Relaxed crystal structures

TlCuO2 (R-3m), relaxed in r2SCAN:
{"group": "R-3m", "cell": {"a": 3.477, "c": 17.501}, "sites": [["Cu", "3a", 0, 0, 0], ["Tl", "3b", 0, 0, 0.5], ["O", "6c", 0, 0, 0.1032]]}

AgCuO2 (C2/m), relaxed in r2SCAN:
{"group": "C2/m", "cell": {"a": 6.18, "b": 2.781, "c": 5.909, "beta": 108.84}, "sites": [["Ag", "2a", 0, 0, 0], ["Cu", "2d", 0, 0.5, 0.5], ["O", "4i", 0.8676, 0, 0.2953]]}

Cu4Nb3WO12 (R-3), relaxed in r2SCAN:
{"group": "R-3", "cell": {"a": 5.164, "c": 28.417}, "sites": [["Cu", "6c", 0, 0, 0.1236], ["Cu", "6c", 0, 0, 0.3748], ["Nb", "3a", 0, 0, 0], ["Nb", "6c", 0, 0, 0.2501], ["W", "3b", 0, 0, 0.5], ["O", "18f", 0.0001, 0.3813, 0.6244], ["O", "18f", 0.0066, 0.3886, 0.1264]]}

CuNbO3 (R3c), relaxed in r2SCAN+U:
{"group": "R3c", "cell": {"a": 5.237, "c": 14.111}, "sites": [["Nb", "6a", 0, 0, 0.013], ["Cu", "6a", 0, 0, 0.2556], ["O", "18b", 0.387, 0.0019, 0.2497]]}

Cu4Nb3WO12 (Cm), relaxed in r2SCAN:
{"group": "Cm", "cell": {"a": 9.468, "b": 8.549, "c": 7.118, "beta": 89.27}, "sites": [["Nb", "4b", 0, 0.1949, 0], ["W", "2a", 0.7473, 0, 0.1935], ["Nb", "2a", 0.2513, 0, 0.7992], ["Cu", "4b", 0.8647, 0.3296, 0.4042], ["Cu", "4b", 0.131, 0.3317, 0.5895], ["O", "2a", 0.8595, 0, 0.9596], ["O", "2a", 0.1274, 0, 0.0414], ["O", "4b", 0.8953, 0.1658, 0.2464], ["O", "4b", 0.0971, 0.1713, 0.7524], ["O", "4b", 0.6236, 0.1573, 0.1071], ["O", "4b", 0.3712, 0.1601, 0.8944], ["O", "2a", 0.6802, 0, 0.4421], ["O", "2a", 0.3217, 0, 0.5456]]}

Cu7In6TiO14 (R-3), relaxed in r2SCAN:
{"group": "R-3", "cell": {"a": 8.692, "c": 17.272}, "sites": [["Ti", "3a", 0, 0, 0], ["In", "18f", 0.1425, 0.4264, 0.0005], ["Cu", "3b", 0, 0, 0.5], ["Cu", "18f", 0.1513, 0.4412, 0.501], ["O", "6c", 0, 0, 0.3947], ["O", "18f", 0.1793, 0.2232, 0.0596], ["O", "18f", 0.6185, 0.5232, 0.0615]]}

Cu7MgRh6O14 (R-3), relaxed in r2SCAN:
{"group": "R-3", "cell": {"a": 8.124, "c": 17.035}, "sites": [["Mg", "3a", 0, 0, 0], ["Rh", "18f", 0.1427, 0.4271, -0.0006], ["Cu", "3b", 0, 0, 0.5], ["Cu", "18f", 0.1326, 0.4131, 0.5003], ["O", "6c", 0, 0, 0.3925], ["O", "18f", 0.1922, 0.2413, 0.0601], ["O", "18f", 0.6182, 0.5258, 0.0601]]}

Cu3MgAl2O6 (C2/m), relaxed in r2SCAN:
{"group": "C2/m", "cell": {"a": 5.049, "b": 8.751, "c": 5.848, "beta": 106.88}, "sites": [["Mg", "2a", 0, 0, 0], ["Al", "4g", 0, 0.3334, 0], ["Cu", "2d", 0, 0.5, 0.5], ["Cu", "4h", 0, 0.1793, 0.5], ["O", "4i", 0.4152, 0, 0.1773], ["O", "8j", 0.8822, 0.1779, 0.1773]]}

Cu8In6RhSnO16 (R-3m), relaxed in r2SCAN:
{"group": "R-3m", "cell": {"a": 6.577, "c": 34.617}, "sites": [["Sn", "3a", 0, 0, 0], ["Rh", "3b", 0, 0, 0.5], ["In", "9e", 0.5, 0, 0], ["In", "9d", 0.5, 0, 0.5], ["Cu", "6c", 0, 0, 0.2498], ["Cu", "18h", 0.4902, 0.5098, 0.2489], ["O", "6c", 0, 0, 0.197], ["O", "6c", 0, 0, 0.303], ["O", "18h", 0.4922, 0.5078, 0.1962], ["O", "18h", 0.5052, 0.4948, 0.3022]]}

Cu8In6RhSnO16 (P-1), relaxed in r2SCAN:
{"group": "P-1", "cell": {"a": 6.534, "b": 6.592, "c": 12.107, "alpha": 74.51, "beta": 89.93, "gamma": 60.5}, "sites": [["Cu", "2i", 0.227, 0.5239, 0.2484], ["Cu", "2i", 0.2432, 0.4936, 0.751], ["Cu", "2i", 0.2542, 0.0129, 0.7467], ["Cu", "2i", 0.2587, 0.0001, 0.2544], ["In", "1a", 0, 0, 0], ["In", "1b", 0, 0, 0.5], ["In", "1c", 0, 0.5, 0], ["In", "1d", 0.5, 0, 0], ["In", "1e", 0.5, 0.5, 0], ["In", "1h", 0.5, 0.5, 0.5], ["Rh", "1f", 0.5, 0, 0.5], ["Sn", "1g", 0, 0.5, 0.5], ["O", "2i", 0.1876, 0.6027, 0.5927], ["O", "2i", 0.1947, 0.6099, 0.0906], ["O", "2i", 0.1977, 0.106, 0.0945], ["O", "2i", 0.1975, 0.1224, 0.5869], ["O", "2i", 0.2727, 0.4325, 0.4054], ["O", "2i", 0.3044, 0.3915, 0.9088], ["O", "2i", 0.3041, 0.894, 0.906], ["O", "2i", 0.3103, 0.892, 0.4138]]}

Cu8In6RhSnO16 (P1), relaxed in r2SCAN:
{"group": "P1", "cell": {"a": 6.488, "b": 6.566, "c": 12.165, "alpha": 75.33, "beta": 89.92, "gamma": 60.44}, "sites": [["Cu", "1a", 0, 0, 0], ["Cu", "1a", 0.007, 0.4943, 0.9916], ["Cu", "1a", 0.019, 0.0243, 0.4996], ["Cu", "1a", 0.0465, 0.4564, 0.5041], ["Cu", "1a", 0.2636, 0.4865, 0.7488], ["Cu", "1a", 0.5045, 0.4631, 0.502], ["Cu", "1a", 0.5165, 0.4842, 0.9932], ["Cu", "1a", 0.5339, 0.9566, 0.0014], ["In", "1a", 0.2571, 0.4966, 0.2389], ["In", "1a", 0.2594, 0.9894, 0.2453], ["In", "1a", 0.264, 0.9851, 0.7569], ["In", "1a", 0.7623, 0.4881, 0.7473], ["In", "1a", 0.7628, 0.9869, 0.251], ["In", "1a", 0.7667, 0.9876, 0.751], ["Rh", "1a", 0.4573, 0.0437, 0.4979], ["Sn", "1a", 0.7621, 0.4877, 0.2492], ["O", "1a", 0.046, 0.3899, 0.1526], ["O", "1a", 0.0564, 0.915, 0.6529], ["O", "1a", 0.0619, 0.8824, 0.1583], ["O", "1a", 0.0809, 0.3827, 0.6616], ["O", "1a", 0.4443, 0.1142, 0.3251], ["O", "1a", 0.4489, 0.5869, 0.8375], ["O", "1a", 0.4675, 0.588, 0.3392], ["O", "1a", 0.4773, 0.066, 0.8488], ["O", "1a", 0.5506, 0.3828, 0.6588], ["O", "1a", 0.5686, 0.878, 0.661], ["O", "1a", 0.5781, 0.3854, 0.1544], ["O", "1a", 0.5783, 0.8586, 0.1603], ["O", "1a", 0.9508, 0.115, 0.3389], ["O", "1a", 0.9536, 0.1035, 0.8453], ["O", "1a", 0.9541, 0.5885, 0.3404], ["O", "1a", 0.9758, 0.5913, 0.836]]}

Cu7MgRh6O14 (P-1), relaxed in r2SCAN:
{"group": "P-1", "cell": {"a": 8.125, "b": 8.126, "c": 5.951, "alpha": 95.64, "beta": 72.91, "gamma": 120.03}, "sites": [["Mg", "1a", 0, 0, 0], ["Rh", "2i", 0.1429, 0.4273, 0.0001], ["Rh", "2i", 0.5731, 0.7157, -0.0009], ["Rh", "2i", 0.284, 0.8574, 0.0017], ["Cu", "1h", 0.5, 0.5, 0.5], ["Cu", "2i", 0.6313, 0.9272, 0.4987], ["Cu", "2i", 0.7859, 0.3567, 0.4993], ["Cu", "2i", 0.9212, 0.7648, 0.5002], ["O", "2i", 0.1489, 0.2329, 0.1814], ["O", "2i", 0.7164, 0.9434, 0.1795], ["O", "2i", 0.0033, 0.7976, 0.1819], ["O", "2i", 0.5763, 0.5163, 0.1789], ["O", "2i", 0.4344, 0.0866, 0.1801], ["O", "2i", 0.8625, 0.3717, 0.178], ["O", "2i", 0.291, 0.6586, 0.1798]]}

Cu7MgRh6O14 (P-1), relaxed in r2SCAN:
{"group": "P-1", "cell": {"a": 7.352, "b": 7.389, "c": 7.42, "alpha": 67.29, "beta": 66.69, "gamma": 67.28}, "sites": [["Cu", "1a", 0, 0, 0], ["Cu", "2i", 0.076, 0.6402, 0.7891], ["Cu", "2i", 0.2185, 0.9094, 0.3759], ["Cu", "2i", 0.353, 0.2174, 0.924], ["Mg", "1h", 0.5, 0.5, 0.5], ["Rh", "2i", 0.1383, 0.2849, 0.5711], ["Rh", "2i", 0.2855, 0.5693, 0.1429], ["Rh", "2i", 0.4263, 0.8618, 0.7194], ["O", "2i", 0.033, 0.4625, 0.3218], ["O", "2i", 0.119, 0.8061, 0.2642], ["O", "2i", 0.178, 0.7501, 0.8982], ["O", "2i", 0.2406, 0.1125, 0.8219], ["O", "2i", 0.3205, 0.0312, 0.4702], ["O", "2i", 0.3946, 0.3862, 0.3873], ["O", "2i", 0.4644, 0.3191, 0.0313]]}
